Relaxed surfaces of MnO2Sr (P3m1)

Miller indices refer to the conventional cell with roughly a = 3.6 Å, c = 5.4 Å. A slab's termination, or an adsorbate's site, needn't be the most stable one. Unless it was free, the lattice is the bulk crystal's, which may come from another functional.

A (10-12) slab (12 Mn, 24 O and 12 Sr atoms), relaxed in r2SCAN+U with the first 20 atoms held:
48
Lattice="7.0619 0 0 3.531 8.4259 0 0 0 27.4573" pbc="T T F"
Mn 5.271 7.266 11.35
Mn 8.802 7.266 11.35
Sr 1.771 3.954 11.904
Sr 5.302 3.954 11.904
O 3.535 2.408 12.047
O 7.066 2.408 12.047
O 5.299 8.168 13.397
O 8.83 8.168 13.397
Mn 3.556 1.082 13.452
Mn 7.087 1.082 13.452
Sr 3.525 6.195 14.005
Sr 7.056 6.195 14.005
O 5.292 4.65 14.149
O 8.823 4.65 14.149
O 3.529 1.983 15.498
O 7.06 1.983 15.498
Mn 1.74 3.323 15.554
Mn 5.271 3.323 15.554
Sr 1.771 0.011 16.107
Sr 5.302 0.011 16.107
O 3.532 5.981 7.705
O 7.063 5.981 7.705
Sr 5.298 7.313 7.693
Sr 8.829 7.313 7.693
Mn 3.534 4.814 9.27
Mn 7.065 4.814 9.27
O 1.769 3.642 9.445
O 5.299 3.642 9.445
O 1.759 0.056 9.719
O 5.29 0.056 9.719
Sr 3.526 1.698 9.84
Sr 7.057 1.698 9.84
O 3.52 5.997 11.278
O 7.051 5.997 11.278
O 3.537 6.898 16.217
O 7.068 6.898 16.217
O 1.779 4.098 17.492
O 5.31 4.098 17.492
Mn 3.606 5.443 17.554
Mn 7.137 5.443 17.554
Sr 3.527 2.363 18.282
Sr 7.058 2.363 18.282
O 1.764 0.808 18.437
O 5.295 0.808 18.437
O 3.528 6.51 19.284
O 7.059 6.51 19.284
Mn 5.282 7.405 19.28
Mn 8.813 7.405 19.28
